Relaxed structures from a DFT study of the reaction O-H* + O-GaMe2* → (O)2GaMe* + CH4 (later ligand exchange; following O-H* + GaMe3 → O-GaMe2* + CH4; the grafted Ga is bonded to one O and one OH of the surface) on hydroxylated β-Ga2O3(010), with 5.8 terminal OH and 5.8 bridging OH per nm²

They can include metastable forms and reference structures, such as a clean host or a free molecule. Learned potentials proposed many of the starting structures, and made any amorphous part.

A slab (CGa49H33O88), relaxed in r2SCAN+rVV10 with the first 64 atoms held:
171
Lattice="11.595 0 0 -2.9132 11.8541 0 0 0 27.5" pbc="T T F"
H 0.086 2.013 6
H 5.876 2.017 6.003
H 3.481 5.823 6.08
H 9.279 5.826 6.08
H 0.776 6.104 6.14
H 6.575 6.106 6.142
H 3.143 9.469 6.338
H 8.938 9.467 6.337
O 2.661 6.245 6.366
O 8.458 6.245 6.366
O -0.102 5.953 6.536
O 5.697 5.956 6.538
O 2.764 10.25 6.752
O 8.56 10.249 6.75
O -0.211 1.915 6.909
O 5.583 1.913 6.912
H -0.789 7.461 7.334
H 5.008 7.463 7.335
H 4.661 0.448 7.402
H 10.461 0.448 7.402
H -1.98 11.414 7.382
H 3.818 11.414 7.382
H 4.384 3.201 7.571
H 10.173 3.206 7.567
Ga 0.117 4.928 8.009
Ga 5.914 4.929 8.009
Ga 2.827 6.977 7.999
Ga 8.624 6.977 8
O 1.466 0.061 8.066
O 7.262 0.062 8.067
O -1.32 7.886 8.054
O 4.476 7.888 8.054
O 1.3 11.826 8.138
O 7.098 11.827 8.137
O 1.547 3.789 8.156
O 7.344 3.789 8.156
O 4.306 3.982 8.152
O 10.102 3.982 8.155
O 1.374 8.075 8.206
O 7.172 8.075 8.206
Ga 1.709 9.922 8.244
Ga 7.506 9.922 8.244
Ga 1.116 1.959 8.26
Ga 6.912 1.959 8.261
Ga 2.921 4.041 9.534
Ga 8.717 4.042 9.535
Ga 4.236 1.048 9.644
Ga 10.034 1.049 9.644
O 2.686 2.036 9.598
O 8.483 2.036 9.598
O 0.06 5.902 9.586
O 5.857 5.903 9.587
O 2.857 5.961 9.554
O 8.654 5.961 9.554
Ga -0.03 7.827 9.558
Ga 5.768 7.827 9.558
O 0.17 9.834 9.603
O 5.967 9.835 9.604
Ga -1.381 10.825 9.586
Ga 4.416 10.825 9.586
O 2.834 9.941 9.747
O 8.632 9.941 9.747
O 0.026 1.931 9.768
O 5.823 1.93 9.769
O 9.959 3.995 11.045
O -1.3 7.864 11.036
O 4.51 7.883 11.042
O 7.347 3.849 11.126
O 1.534 3.863 11.139
O 4.145 3.979 11.051
Ga 5.764 4.827 11.061
Ga -0.033 4.875 11.114
Ga 2.9 7.014 11.064
Ga 8.694 6.973 11.106
O 1.325 8.011 11.132
O 7.134 8 11.144
O -1.404 11.826 11.148
O 10.075 0.038 11.182
O 4.267 0.053 11.187
Ga 1.317 1.882 11.217
Ga 7.136 1.869 11.209
Ga 1.541 9.993 11.202
Ga 7.356 9.981 11.21
O 4.403 11.81 11.154
O 8.577 2.049 12.637
Ga 8.809 4.035 12.558
Ga 2.96 4.07 12.557
O 0.042 5.91 12.643
O 5.848 5.887 12.565
O 8.621 5.946 12.642
O 2.815 5.979 12.587
Ga -0.141 7.82 12.554
Ga 5.691 7.798 12.562
O 0.094 9.806 12.628
Ga 10.144 1.043 12.729
Ga 4.336 1.097 12.71
O 0.153 1.929 12.744
O 5.963 1.929 12.72
O 2.754 2.09 12.658
O 5.908 9.776 12.651
O 2.717 9.932 12.721
O 8.515 9.941 12.74
Ga -1.473 10.82 12.697
Ga 4.337 10.786 12.692
O 4.256 4.018 14.002
O 10.107 3.976 14.012
O 4.414 7.836 14.021
O -1.432 7.878 14.01
O 7.405 3.868 14.142
Ga 5.862 4.871 14.078
Ga 2.813 6.978 14.129
O 1.27 7.983 14.139
O 1.486 -0.001 14.229
O 10.086 0.005 14.248
O 4.284 0.067 14.228
Ga 1.383 1.936 14.234
Ga 7.192 1.853 14.222
O 1.585 3.955 14.216
O 7.092 7.911 14.205
Ga 7.266 9.923 14.227
Ga 1.473 10.005 14.197
O 4.361 11.795 14.239
Ga 0.029 4.988 14.258
Ga 8.641 6.872 14.258
Ga -0.232 7.926 15.45
Ga 8.915 3.934 15.455
Ga 3.158 4.017 15.512
Ga 5.541 7.825 15.528
O 0.08 9.78 15.538
O 5.82 1.968 15.631
O 8.575 2.084 15.559
O 2.759 2.17 15.612
O 5.919 5.917 15.606
O 5.864 9.681 15.578
O 2.828 5.923 15.676
O 2.752 9.896 15.719
Ga 10.017 0.999 15.812
Ga 4.202 1.052 15.797
O 0.075 1.946 15.776
O 8.741 5.808 15.783
O -0.033 6.053 15.781
O 8.561 9.897 15.779
Ga -1.389 10.835 15.771
Ga 4.413 10.78 15.791
H 5.778 2.745 16.215
H 5.449 5.439 16.33
H 3.371 6.419 16.356
H 2.216 10.298 16.442
H 0.647 1.512 16.454
H 8.003 10.37 16.454
H -0.752 3.402 16.8
H 9.405 8.432 16.763
O 4.483 4.043 16.86
O 10.045 3.924 16.971
O 4.481 7.509 17.018
O -1.379 7.938 16.96
Ga -1.436 5.929 17.145
O 1.505 0.034 17.257
O 4.407 0.02 17.264
O 7.313 11.791 17.267
O 4.58 11.501 17.43
H 4.145 8.294 17.46
H 6.699 0.115 17.71
H 6.43 11.644 17.657
H 0.635 11.748 17.694
H 4.188 4.054 17.774
H -2.203 11.709 17.779
C -1.392 5.927 19.094
H -0.864 5.051 19.468
H 9.177 5.881 19.468
H -0.932 6.838 19.474

A slab (CGa49H33O88), relaxed in r2SCAN+rVV10 with the first 64 atoms held:
171
Lattice="11.595 0 0 -2.9132 11.8541 0 0 0 27.5" pbc="T T F"
H 0.086 2.013 6
H 5.876 2.017 6.003
H 3.481 5.823 6.08
H 9.279 5.826 6.08
H 0.776 6.104 6.14
H 6.575 6.106 6.142
H 3.143 9.469 6.338
H 8.938 9.467 6.337
O 2.661 6.245 6.366
O 8.458 6.245 6.366
O -0.102 5.953 6.536
O 5.697 5.956 6.538
O 2.764 10.25 6.752
O 8.56 10.249 6.75
O -0.211 1.915 6.909
O 5.583 1.913 6.912
H -0.789 7.461 7.334
H 5.008 7.463 7.335
H 4.661 0.448 7.402
H 10.461 0.448 7.402
H -1.98 11.414 7.382
H 3.818 11.414 7.382
H 4.384 3.201 7.571
H 10.173 3.206 7.567
Ga 0.117 4.928 8.009
Ga 5.914 4.929 8.009
Ga 2.827 6.977 7.999
Ga 8.624 6.977 8
O 1.466 0.061 8.066
O 7.262 0.062 8.067
O -1.32 7.886 8.054
O 4.476 7.888 8.054
O 1.3 11.826 8.138
O 7.098 11.827 8.137
O 1.547 3.789 8.156
O 7.344 3.789 8.156
O 4.306 3.982 8.152
O 10.102 3.982 8.155
O 1.374 8.075 8.206
O 7.172 8.075 8.206
Ga 1.709 9.922 8.244
Ga 7.506 9.922 8.244
Ga 1.116 1.959 8.26
Ga 6.912 1.959 8.261
Ga 2.921 4.041 9.534
Ga 8.717 4.042 9.535
Ga 4.236 1.048 9.644
Ga 10.034 1.049 9.644
O 2.686 2.036 9.598
O 8.483 2.036 9.598
O 0.06 5.902 9.586
O 5.857 5.903 9.587
O 2.857 5.961 9.554
O 8.654 5.961 9.554
Ga -0.03 7.827 9.558
Ga 5.768 7.827 9.558
O 0.17 9.834 9.603
O 5.967 9.835 9.604
Ga -1.381 10.825 9.586
Ga 4.416 10.825 9.586
O 2.834 9.941 9.747
O 8.632 9.941 9.747
O 0.026 1.931 9.768
O 5.823 1.93 9.769
O 4.151 3.973 11.048
O 9.955 3.979 11.045
O -1.295 7.885 11.04
O 4.506 7.886 11.039
O 1.541 3.845 11.133
O 7.341 3.847 11.134
Ga 5.762 4.838 11.071
Ga -0.031 4.851 11.088
Ga 2.899 7.008 11.067
Ga 8.694 7.003 11.069
O 1.332 8.016 11.136
O 7.127 8.018 11.139
O 4.27 0.045 11.186
O 10.073 0.049 11.188
Ga 1.327 1.87 11.214
Ga 7.125 1.872 11.221
Ga 1.55 9.991 11.215
Ga 7.344 9.994 11.209
O -1.403 11.815 11.154
O 4.397 11.819 11.154
Ga 2.977 4.042 12.56
Ga 8.799 4.046 12.559
O 0.048 5.905 12.59
O 5.843 5.904 12.571
O 2.827 5.958 12.58
O 8.617 5.963 12.586
Ga -0.13 7.816 12.565
Ga 5.672 7.824 12.564
O 5.885 9.817 12.648
Ga 4.353 1.051 12.734
Ga 10.145 1.058 12.733
O 0.17 1.91 12.747
O 5.969 1.905 12.746
O 2.774 2.049 12.66
O 8.576 2.059 12.661
O 0.091 9.799 12.651
O 8.496 9.951 12.746
Ga -1.478 10.808 12.704
Ga 4.316 10.829 12.715
O 2.706 9.961 12.752
O 4.289 3.995 14.004
O 10.106 3.997 14.009
O -1.415 7.875 14.036
O 4.376 7.862 14.013
O 7.412 3.883 14.149
Ga 5.872 4.893 14.089
Ga 2.806 6.951 14.121
Ga 8.594 6.983 14.122
O 1.271 7.958 14.129
O 7.024 7.96 14.144
Ga 1.414 1.896 14.228
O 1.642 3.916 14.153
Ga 0.086 4.949 14.175
Ga 1.442 9.947 14.243
Ga 7.227 9.969 14.224
O 4.258 0.024 14.263
O 10.076 0.054 14.277
Ga 7.215 1.903 14.262
O -1.423 11.808 14.264
O 4.377 11.842 14.272
Ga 3.174 3.999 15.498
Ga 8.974 4.048 15.474
Ga -0.231 7.737 15.502
Ga 5.49 7.856 15.519
O 2.758 2.156 15.643
O 5.857 5.949 15.613
O 8.541 5.913 15.604
O 0.045 9.618 15.621
O 5.839 9.703 15.59
O 0.07 2.041 15.702
O 5.83 1.952 15.668
O 8.623 2.213 15.655
O 0.034 5.926 15.687
O 2.852 5.899 15.666
O 8.529 9.844 15.734
Ga 4.202 1.03 15.817
Ga 10.046 1.073 15.831
O 2.743 9.913 15.758
Ga -1.401 10.734 15.776
Ga 4.399 10.815 15.816
H 5.748 2.747 16.226
H 5.381 5.467 16.33
H 3.376 6.4 16.354
H 7.998 10.283 16.439
H 0.616 1.878 16.486
H 2.203 10.325 16.474
H -0.807 4.844 16.764
O 4.492 4.035 16.864
O 4.456 7.543 17.032
O 9.937 4.495 17.153
O -1.257 7.625 17.185
O 10.282 0.016 17.284
O 1.468 11.849 17.286
Ga 9.075 6.213 17.365
H 4.054 8.329 17.414
O -1.35 11.585 17.375
O 4.608 11.558 17.441
H -1.491 8.445 17.631
H 6.739 0.192 17.721
H -2.248 11.714 17.719
H 0.595 11.705 17.686
H 6.493 11.724 17.686
H 4.182 4.003 17.772
H 7.012 7.155 18.485
C 7.791 6.453 18.789
H 7.316 5.499 19.015
H 8.268 6.825 19.695

A slab (CGa49H33O88), relaxed in r2SCAN+rVV10 with the first 64 atoms held:
171
Lattice="11.595 0 0 -2.9132 11.8541 0 0 0 27.5" pbc="T T F"
H 0.086 2.013 6
H 5.876 2.017 6.003
H 3.481 5.823 6.08
H 9.279 5.826 6.08
H 0.776 6.104 6.14
H 6.575 6.106 6.142
H 3.143 9.469 6.338
H 8.938 9.467 6.337
O 2.661 6.245 6.366
O 8.458 6.245 6.366
O -0.102 5.953 6.536
O 5.697 5.956 6.538
O 2.764 10.25 6.752
O 8.56 10.249 6.75
O -0.211 1.915 6.909
O 5.583 1.913 6.912
H -0.789 7.461 7.334
H 5.008 7.463 7.335
H 4.661 0.448 7.402
H 10.461 0.448 7.402
H -1.98 11.414 7.382
H 3.818 11.414 7.382
H 4.384 3.201 7.571
H 10.173 3.206 7.567
Ga 0.117 4.928 8.009
Ga 5.914 4.929 8.009
Ga 2.827 6.977 7.999
Ga 8.624 6.977 8
O 1.466 0.061 8.066
O 7.262 0.062 8.067
O -1.32 7.886 8.054
O 4.476 7.888 8.054
O 1.3 11.826 8.138
O 7.098 11.827 8.137
O 1.547 3.789 8.156
O 7.344 3.789 8.156
O 4.306 3.982 8.152
O 10.102 3.982 8.155
O 1.374 8.075 8.206
O 7.172 8.075 8.206
Ga 1.709 9.922 8.244
Ga 7.506 9.922 8.244
Ga 1.116 1.959 8.26
Ga 6.912 1.959 8.261
Ga 2.921 4.041 9.534
Ga 8.717 4.042 9.535
Ga 4.236 1.048 9.644
Ga 10.034 1.049 9.644
O 2.686 2.036 9.598
O 8.483 2.036 9.598
O 0.06 5.902 9.586
O 5.857 5.903 9.587
O 2.857 5.961 9.554
O 8.654 5.961 9.554
Ga -0.03 7.827 9.558
Ga 5.768 7.827 9.558
O 0.17 9.834 9.603
O 5.967 9.835 9.604
Ga -1.381 10.825 9.586
Ga 4.416 10.825 9.586
O 2.834 9.941 9.747
O 8.632 9.941 9.747
O 0.026 1.931 9.768
O 5.823 1.93 9.769
O 4.152 3.979 11.047
O 9.952 3.975 11.049
O 4.505 7.883 11.04
O 1.542 3.847 11.13
O 7.34 3.847 11.132
Ga -0.033 4.843 11.071
Ga 5.764 4.84 11.069
Ga 2.899 7.003 11.074
Ga 8.698 7.004 11.072
O -1.287 7.875 11.05
O 1.331 8.01 11.145
O 7.128 8.017 11.139
O 4.274 0.043 11.184
O 10.074 0.049 11.187
Ga 1.33 1.869 11.215
Ga 7.125 1.869 11.22
Ga 1.549 9.986 11.215
Ga 7.345 9.993 11.21
O -1.406 11.814 11.155
O 4.397 11.815 11.156
O 2.778 2.051 12.649
Ga 2.985 4.044 12.558
Ga 8.785 4.043 12.558
O 0.041 5.889 12.585
O 5.847 5.907 12.568
O 2.816 5.962 12.594
O 8.62 5.96 12.587
Ga -0.124 7.811 12.589
Ga 5.669 7.826 12.566
O 0.094 9.797 12.645
O 5.882 9.814 12.648
Ga 4.356 1.056 12.727
Ga 10.149 1.065 12.728
O 0.167 1.934 12.745
O 5.972 1.909 12.743
O 8.574 2.06 12.66
O 8.498 9.947 12.745
Ga -1.476 10.804 12.706
Ga 4.312 10.823 12.717
O 2.705 9.946 12.752
O 4.297 3.999 13.997
O 10.083 3.974 14.028
O 4.373 7.849 14.018
O -1.406 7.862 14.042
O 1.653 3.898 14.146
Ga 0.078 4.85 14.09
Ga 5.873 4.904 14.087
Ga 2.787 6.961 14.14
Ga 8.596 6.983 14.125
O 7.026 7.96 14.147
Ga 1.423 1.886 14.23
O 7.407 3.886 14.15
O 1.237 7.949 14.178
Ga 1.431 9.953 14.238
Ga 7.226 9.973 14.224
O 4.275 0.03 14.252
O 10.069 0.055 14.263
Ga 7.217 1.896 14.261
O -1.427 11.816 14.252
O 4.374 11.835 14.274
Ga 3.206 3.989 15.503
Ga 8.927 4.056 15.489
Ga 5.491 7.857 15.522
O 2.788 2.157 15.623
O 0.136 5.919 15.592
O 8.604 5.916 15.604
O 5.886 5.954 15.614
Ga -0.329 7.85 15.594
O 0.039 9.712 15.595
O 5.836 9.704 15.591
O 0.099 2.006 15.731
O 5.841 1.953 15.663
O 8.623 2.209 15.657
O 2.864 5.882 15.674
O 2.741 9.896 15.745
O 8.524 9.872 15.724
Ga 4.22 1.022 15.811
Ga 10.056 1.069 15.818
Ga -1.425 10.777 15.804
Ga 4.39 10.809 15.82
H 5.756 2.747 16.224
H 5.423 5.471 16.339
H 0.658 1.64 16.45
H -0.232 5.477 16.374
H 3.394 6.386 16.358
H 7.984 10.231 16.459
H 2.2 10.281 16.472
O 4.53 4.031 16.862
O 4.449 7.528 17.025
O 9.847 4.493 17.159
O -1.187 7.636 17.175
O 4.396 0.012 17.297
O 10.21 0.051 17.306
O -1.426 11.853 17.27
Ga 9.11 6.425 17.363
H 4.045 8.307 17.42
O 4.548 11.54 17.454
H 6.642 0.112 17.736
H 0.611 11.729 17.699
H 6.404 11.758 17.67
H 4.228 3.983 17.773
H -2.251 11.726 17.762
H 9.905 3.845 17.867
H 6.976 7.174 18.5
H 7.214 5.439 18.71
C 7.721 6.405 18.711
H 8.132 6.589 19.703

A slab (CGa49H33O88), relaxed in r2SCAN+rVV10 with the first 64 atoms held:
171
Lattice="11.595 0 0 -2.9132 11.8541 0 0 0 27.5" pbc="T T F"
H 0.086 2.013 6
H 5.876 2.017 6.003
H 3.481 5.823 6.08
H 9.279 5.826 6.08
H 0.776 6.104 6.14
H 6.575 6.106 6.142
H 3.143 9.469 6.338
H 8.938 9.467 6.337
O 2.661 6.245 6.366
O 8.458 6.245 6.366
O -0.102 5.953 6.536
O 5.697 5.956 6.538
O 2.764 10.25 6.752
O 8.56 10.249 6.75
O -0.211 1.915 6.909
O 5.583 1.913 6.912
H -0.789 7.461 7.334
H 5.008 7.463 7.335
H 4.661 0.448 7.402
H 10.461 0.448 7.402
H -1.98 11.414 7.382
H 3.818 11.414 7.382
H 4.384 3.201 7.571
H 10.173 3.206 7.567
Ga 0.117 4.928 8.009
Ga 5.914 4.929 8.009
Ga 2.827 6.977 7.999
Ga 8.624 6.977 8
O 1.466 0.061 8.066
O 7.262 0.062 8.067
O -1.32 7.886 8.054
O 4.476 7.888 8.054
O 1.3 11.826 8.138
O 7.098 11.827 8.137
O 1.547 3.789 8.156
O 7.344 3.789 8.156
O 4.306 3.982 8.152
O 10.102 3.982 8.155
O 1.374 8.075 8.206
O 7.172 8.075 8.206
Ga 1.709 9.922 8.244
Ga 7.506 9.922 8.244
Ga 1.116 1.959 8.26
Ga 6.912 1.959 8.261
Ga 2.921 4.041 9.534
Ga 8.717 4.042 9.535
Ga 4.236 1.048 9.644
Ga 10.034 1.049 9.644
O 2.686 2.036 9.598
O 8.483 2.036 9.598
O 0.06 5.902 9.586
O 5.857 5.903 9.587
O 2.857 5.961 9.554
O 8.654 5.961 9.554
Ga -0.03 7.827 9.558
Ga 5.768 7.827 9.558
O 0.17 9.834 9.603
O 5.967 9.835 9.604
Ga -1.381 10.825 9.586
Ga 4.416 10.825 9.586
O 2.834 9.941 9.747
O 8.632 9.941 9.747
O 0.026 1.931 9.768
O 5.823 1.93 9.769
O 9.956 3.997 11.046
O -1.301 7.862 11.038
O 4.509 7.882 11.042
O 1.536 3.859 11.138
O 7.345 3.852 11.124
O 4.144 3.974 11.05
Ga 5.759 4.827 11.06
Ga -0.032 4.869 11.108
Ga 2.899 7.013 11.064
Ga 8.691 6.974 11.107
O 1.324 8.01 11.131
O 7.132 8.002 11.142
O 10.07 0.041 11.181
O 4.269 0.052 11.187
Ga 1.32 1.876 11.218
Ga 7.136 1.869 11.212
Ga 1.541 9.992 11.202
Ga 7.356 9.985 11.21
O -1.398 11.821 11.153
O 4.401 11.811 11.155
O 8.571 2.059 12.643
Ga 8.796 4.046 12.552
Ga 2.959 4.061 12.558
O 0.043 5.906 12.635
O 5.845 5.889 12.561
O 2.816 5.97 12.582
Ga -0.142 7.818 12.554
Ga 5.693 7.799 12.561
O 0.093 9.801 12.63
Ga 4.336 1.093 12.713
Ga 10.145 1.06 12.722
O 0.164 1.918 12.735
O 5.96 1.933 12.72
O 2.756 2.085 12.666
O 8.62 5.958 12.651
O 5.903 9.776 12.65
O 2.719 9.934 12.721
O 8.514 9.938 12.735
Ga -1.474 10.82 12.709
Ga 4.337 10.793 12.697
O 4.253 4.025 14.006
O 10.093 3.985 14.007
O 4.417 7.828 14.023
O -1.414 7.866 14.032
O 7.397 3.878 14.139
Ga 5.855 4.884 14.079
Ga 2.825 6.961 14.127
O 1.284 7.966 14.13
O 10.047 0.011 14.228
O 4.28 0.062 14.229
Ga 7.172 1.86 14.232
O 1.583 3.948 14.224
Ga 0.029 4.978 14.239
O 7.083 7.909 14.202
Ga 7.257 9.935 14.22
Ga 1.477 10.002 14.195
O 4.346 11.803 14.248
Ga 1.384 1.911 14.253
Ga 8.641 6.894 14.27
O -1.432 11.837 14.256
Ga 8.906 3.932 15.436
Ga -0.185 7.912 15.444
Ga 3.159 4.007 15.515
Ga 5.543 7.832 15.531
O 0.095 9.761 15.529
O 0.008 1.925 15.638
O 5.791 1.979 15.624
O 8.537 2.103 15.598
O 2.755 2.166 15.631
O 5.927 5.919 15.614
O 5.854 9.688 15.582
O 2.823 5.917 15.683
O 2.751 9.886 15.721
O 8.538 9.914 15.705
Ga 4.187 1.034 15.806
Ga 9.987 0.986 15.793
O 8.758 5.802 15.79
O -0.057 6.025 15.772
Ga -1.4 10.791 15.79
Ga 4.404 10.783 15.8
H -0.059 2.719 16.192
H 5.737 2.759 16.204
H 5.451 5.443 16.336
H 3.374 6.414 16.357
H 2.213 10.305 16.433
H 8.013 10.264 16.457
O 10.179 3.871 16.907
O 4.486 4.053 16.865
O 4.479 7.511 17.02
O -1.28 7.898 16.991
Ga -1.449 5.933 17.138
O 4.426 0.005 17.271
O 10.205 0.033 17.309
H 4.128 8.301 17.44
O 4.537 11.517 17.437
O -1.238 11.444 17.462
H 6.618 0.074 17.704
H 9.864 3.43 17.703
H -1.141 8.498 17.728
H 0.637 11.686 17.663
H 6.411 11.711 17.687
H 0.857 0.013 17.753
H 4.185 4.035 17.777
C 9.998 5.801 19.086
H 9.245 5.067 19.377
H -0.641 5.483 19.509
H 9.728 6.757 19.532

A slab (CGa49H33O88), relaxed in r2SCAN+rVV10 with the first 64 atoms held:
171
Lattice="11.595 0 0 -2.9132 11.8541 0 0 0 27.5" pbc="T T F"
H 0.086 2.013 6
H 5.876 2.017 6.003
H 3.481 5.823 6.08
H 9.279 5.826 6.08
H 0.776 6.104 6.14
H 6.575 6.106 6.142
H 3.143 9.469 6.338
H 8.938 9.467 6.337
O 2.661 6.245 6.366
O 8.458 6.245 6.366
O -0.102 5.953 6.536
O 5.697 5.956 6.538
O 2.764 10.25 6.752
O 8.56 10.249 6.75
O -0.211 1.915 6.909
O 5.583 1.913 6.912
H -0.789 7.461 7.334
H 5.008 7.463 7.335
H 4.661 0.448 7.402
H 10.461 0.448 7.402
H -1.98 11.414 7.382
H 3.818 11.414 7.382
H 4.384 3.201 7.571
H 10.173 3.206 7.567
Ga 0.117 4.928 8.009
Ga 5.914 4.929 8.009
Ga 2.827 6.977 7.999
Ga 8.624 6.977 8
O 1.466 0.061 8.066
O 7.262 0.062 8.067
O -1.32 7.886 8.054
O 4.476 7.888 8.054
O 1.3 11.826 8.138
O 7.098 11.827 8.137
O 1.547 3.789 8.156
O 7.344 3.789 8.156
O 4.306 3.982 8.152
O 10.102 3.982 8.155
O 1.374 8.075 8.206
O 7.172 8.075 8.206
Ga 1.709 9.922 8.244
Ga 7.506 9.922 8.244
Ga 1.116 1.959 8.26
Ga 6.912 1.959 8.261
Ga 2.921 4.041 9.534
Ga 8.717 4.042 9.535
Ga 4.236 1.048 9.644
Ga 10.034 1.049 9.644
O 2.686 2.036 9.598
O 8.483 2.036 9.598
O 0.06 5.902 9.586
O 5.857 5.903 9.587
O 2.857 5.961 9.554
O 8.654 5.961 9.554
Ga -0.03 7.827 9.558
Ga 5.768 7.827 9.558
O 0.17 9.834 9.603
O 5.967 9.835 9.604
Ga -1.381 10.825 9.586
Ga 4.416 10.825 9.586
O 2.834 9.941 9.747
O 8.632 9.941 9.747
O 0.026 1.931 9.768
O 5.823 1.93 9.769
O 9.957 3.98 11.047
O -1.294 7.883 11.041
O 4.506 7.886 11.039
O 1.539 3.847 11.134
O 7.342 3.848 11.138
O 4.148 3.973 11.051
Ga 5.76 4.835 11.069
Ga -0.031 4.86 11.099
Ga 2.898 7.009 11.066
Ga 8.697 7.001 11.071
O 1.331 8.015 11.133
O 7.128 8.014 11.139
O 4.271 0.048 11.186
O 10.07 0.047 11.185
Ga 1.325 1.871 11.214
Ga 7.125 1.874 11.221
Ga 1.548 9.992 11.213
Ga 7.344 9.992 11.206
O -1.406 11.817 11.153
O 4.399 11.82 11.153
Ga 2.966 4.047 12.561
Ga 8.808 4.045 12.562
O 0.035 5.9 12.609
O 5.844 5.901 12.57
O 2.825 5.962 12.58
O 8.619 5.962 12.59
Ga -0.126 7.814 12.567
Ga 5.673 7.819 12.563
O 0.095 9.807 12.642
O 5.885 9.811 12.647
Ga 4.347 1.055 12.732
Ga 10.142 1.058 12.727
O 0.165 1.911 12.745
O 5.966 1.906 12.747
O 2.769 2.053 12.663
O 8.572 2.06 12.663
O 8.496 9.949 12.74
O 2.709 9.961 12.745
Ga -1.478 10.806 12.702
Ga 4.318 10.825 12.71
O 4.278 3.998 14.007
O 10.093 3.987 14.032
O -1.416 7.921 14.026
O 4.384 7.851 14.017
Ga 5.86 4.894 14.088
Ga 2.8 6.957 14.12
Ga 8.616 6.996 14.117
O 1.277 7.975 14.112
O 7.031 7.952 14.147
Ga 1.406 1.901 14.227
O 1.627 3.921 14.162
O 7.4 3.882 14.162
Ga 0.063 4.961 14.223
Ga 1.443 9.952 14.233
Ga 7.228 9.96 14.216
O 4.259 0.027 14.261
O 10.074 0.041 14.263
Ga 7.206 1.891 14.26
O -1.427 11.809 14.261
O 4.373 11.832 14.27
Ga 3.155 4.002 15.498
Ga 8.923 4.037 15.467
Ga -0.229 7.754 15.501
Ga 5.501 7.85 15.519
O 2.751 2.154 15.645
O 8.611 2.183 15.645
O 5.886 5.941 15.622
O 8.616 5.927 15.6
O 0.052 9.633 15.62
O 5.845 9.7 15.592
O 0.063 2.025 15.702
O 5.822 1.952 15.668
O 2.852 5.906 15.664
O 0.008 5.969 15.693
O 8.53 9.839 15.729
Ga 4.195 1.03 15.816
Ga 10.044 1.055 15.811
O 2.744 9.904 15.751
Ga -1.402 10.736 15.772
Ga 4.398 10.804 15.812
H 5.731 2.754 16.215
H 5.388 5.462 16.327
H 3.373 6.4 16.355
H 7.997 10.256 16.44
H 0.614 1.854 16.481
H 2.203 10.308 16.469
O 4.482 4.038 16.859
O 4.481 7.535 17.042
O -1.234 7.648 17.205
O 4.38 -0.001 17.29
O 10.26 0.043 17.3
O 9.565 4.384 17.279
Ga 9.071 6.266 17.359
H 4.089 8.323 17.43
O 4.586 11.544 17.444
O -1.366 11.581 17.376
H 6.697 0.151 17.719
H -1.469 8.46 17.666
H -2.266 11.706 17.712
H 0.594 11.702 17.688
H 6.463 11.73 17.676
H 4.173 4.017 17.768
H 9.337 3.765 17.979
H 6.829 6.892 18.358
C 7.808 6.659 18.782
H 7.69 5.8 19.445
H 8.135 7.509 19.381
